Relaxed surfaces of PtInSn (P4/mbm)

Miller indices refer to the conventional cell with roughly a = 6.5 Å, c = 5.7 Å. A slab's termination, or an adsorbate's site, needn't be the most stable one. Unless it was free, the lattice is the bulk crystal's, which may come from another functional.

A (110) slab (8 In, 8 Pt and 8 Sn atoms), relaxed in RPBE with the first 12 atoms held:
24
Lattice="5.7685 0 0 0 9.5103 0 0 0 22.3451" pbc="T T F"
In 0 5.57 5.804
In 0 8.695 5.804
Sn 2.884 0.791 5.896
Sn 2.884 3.964 5.896
Sn 2.884 7.133 7.13
In 0 2.378 7.356
Pt 1.457 0 8.298
Pt 4.312 0 8.298
Pt 1.457 4.755 8.298
Pt 4.312 4.755 8.298
Sn 2.884 2.378 9.17
In 0 7.133 9.17
In 0 0.864 10.592
In 0 3.891 10.592
Sn 2.884 5.689 10.587
Sn 2.884 8.577 10.587
Sn 2.884 2.378 12.307
In 0 7.133 12.643
Pt 1.463 4.773 12.816
Pt 4.305 4.773 12.816
Pt 1.463 9.492 12.816
Pt 4.305 9.492 12.816
In 0 2.378 13.805
Sn 2.884 7.133 13.925

A (110) slab (8 In, 8 Pt and 8 Sn atoms), relaxed in RPBE with the first 12 atoms held:
24
Lattice="5.7685 0 0 0 9.5103 0 0 0 22.3451" pbc="T T F"
In 0 2.378 5.945
Sn 2.884 7.133 5.85
Pt 1.459 4.768 6.935
Pt 4.31 4.768 6.935
Pt 1.459 9.498 6.935
Pt 4.31 9.498 6.935
In 0 7.133 7.148
Sn 2.884 2.378 7.473
In 0 0.872 9.17
In 0 3.883 9.17
Sn 2.884 5.627 9.17
Sn 2.884 8.638 9.17
Sn 2.884 2.378 10.576
In 0 7.133 11.002
Pt 1.463 0.043 11.442
Pt 4.306 0.043 11.442
Pt 1.463 4.713 11.442
Pt 4.306 4.713 11.442
In 0 2.378 12.488
Sn 2.884 7.133 12.774
Sn 2.884 0.802 13.859
Sn 2.884 3.953 13.859
In 0 5.511 14.112
In 0 8.754 14.112

A (110) slab with C added as an adsorbate (1 C, 8 In, 8 Pt and 8 Sn atoms), relaxed in RPBE with the first 12 atoms held:
25
Lattice="5.7685 0 0 0 9.5103 0 0 0 22.3451" pbc="T T F"
In 0 5.57 5.804
In 0 8.695 5.804
Sn 2.884 0.791 5.896
Sn 2.884 3.964 5.896
Sn 2.884 7.133 7.13
In 0 2.378 7.356
Pt 1.457 0 8.298
Pt 4.312 0 8.298
Pt 1.457 4.755 8.298
Pt 4.312 4.755 8.298
Sn 2.884 2.378 9.17
In 0 7.133 9.17
In 0 0.897 10.57
In 0 3.917 10.62
Sn 2.884 5.694 10.566
Sn 2.884 8.622 10.655
Sn 2.884 2.373 12.238
In 0 7.184 12.76
Pt 1.425 0.064 12.88
Pt 4.343 0.064 12.88
Pt 1.451 4.795 12.997
Pt 4.317 4.795 12.997
C 2.884 5.91 13.747
In 0 2.384 13.836
Sn 2.884 7.998 14.605

A (110) slab with C added as an adsorbate (1 C, 8 In, 8 Pt and 8 Sn atoms), relaxed in RPBE with the first 12 atoms held:
25
Lattice="5.7685 0 0 0 9.5103 0 0 0 22.3451" pbc="T T F"
In 0 5.57 5.804
In 0 8.695 5.804
Sn 2.884 0.791 5.896
Sn 2.884 3.964 5.896
Sn 2.884 7.133 7.13
In 0 2.378 7.356
Pt 1.457 0 8.298
Pt 4.312 0 8.298
Pt 1.457 4.755 8.298
Pt 4.312 4.755 8.298
Sn 2.884 2.378 9.17
In 0 7.133 9.17
In 0 0.917 10.619
In 0 3.853 10.62
Sn 2.884 5.663 10.553
Sn 2.884 8.571 10.561
In 0 7.114 12.243
Sn 2.884 2.419 12.335
Pt 1.474 4.836 12.836
Pt 4.295 4.836 12.836
Pt 1.474 9.47 12.966
Pt 4.295 9.47 12.966
Sn 2.884 7.045 13.922
C 0 0.715 13.978
In 0 3.029 14.345

A (110) slab (8 In, 8 Pt and 8 Sn atoms), relaxed in RPBE with the first 12 atoms held:
24
Lattice="5.7685 0 0 0 9.5103 0 0 0 22.3451" pbc="T T F"
In 0 5.57 5.804
In 0 8.695 5.804
Sn 2.884 0.791 5.896
Sn 2.884 3.964 5.896
Sn 2.884 7.133 7.13
In 0 2.378 7.356
Pt 1.457 0 8.298
Pt 4.312 0 8.298
Pt 1.457 4.755 8.298
Pt 4.312 4.755 8.298
Sn 2.884 2.378 9.17
In 0 7.133 9.17
In 0 0.869 10.58
In 0 3.889 10.581
Sn 2.884 5.691 10.565
Sn 2.884 8.578 10.566
Sn 2.884 2.38 12.318
In 0 7.135 12.527
Pt 1.465 4.781 12.798
Pt 4.303 4.781 12.798
Pt 1.464 9.49 12.798
Pt 4.304 9.49 12.798
In 0 2.381 13.762
Sn 2.884 7.136 13.853

A (110) slab with CH3 added as an adsorbate (1 C, 3 H, 8 In, 8 Pt and 8 Sn atoms), relaxed in RPBE with the first 12 atoms held:
28
Lattice="5.7685 0 0 0 9.5103 0 0 0 22.3451" pbc="T T F"
In 0 5.57 5.804
In 0 8.695 5.804
Sn 2.884 0.791 5.896
Sn 2.884 3.964 5.896
Sn 2.884 7.133 7.13
In 0 2.378 7.356
Pt 1.457 0 8.298
Pt 4.312 0 8.298
Pt 1.457 4.755 8.298
Pt 4.312 4.755 8.298
Sn 2.884 2.378 9.17
In 0 7.133 9.17
In 5.766 0.861 10.596
In 0 3.891 10.594
Sn 2.885 5.674 10.572
Sn 2.882 8.59 10.572
Sn 2.887 2.376 12.322
In 0.008 7.131 12.66
Pt 1.466 4.776 12.823
Pt 4.305 4.783 12.827
Pt 1.463 9.49 12.826
Pt 4.301 9.475 12.829
In 0 2.375 13.76
Sn 2.89 7.13 13.924
C 2.876 7.116 16.143
H 2.431 6.175 16.487
H 3.909 7.195 16.502
H 2.29 7.971 16.5

A (110) slab with CH3 added as an adsorbate (1 C, 3 H, 8 In, 8 Pt and 8 Sn atoms), relaxed in RPBE with the first 12 atoms held:
28
Lattice="5.7685 0 0 0 9.5103 0 0 0 22.3451" pbc="T T F"
In 0 5.57 5.804
In 0 8.695 5.804
Sn 2.884 0.791 5.896
Sn 2.884 3.964 5.896
Sn 2.884 7.133 7.13
In 0 2.378 7.356
Pt 1.457 0 8.298
Pt 4.312 0 8.298
Pt 1.457 4.755 8.298
Pt 4.312 4.755 8.298
Sn 2.884 2.378 9.17
In 0 7.133 9.17
In 0 0.906 10.592
In 0 3.85 10.592
Sn 2.884 5.682 10.561
Sn 2.884 8.583 10.561
Sn 2.889 2.378 12.417
In 0.005 7.133 12.544
Pt 1.46 0.001 12.802
Pt 1.46 4.754 12.802
Pt 4.307 4.764 12.801
Pt 4.307 9.502 12.801
Sn 2.888 7.133 13.817
In 0.004 2.378 13.945
C 5.76 2.378 16.167
H 5.242 1.477 16.516
H 1.029 2.378 16.521
H 5.242 3.278 16.516
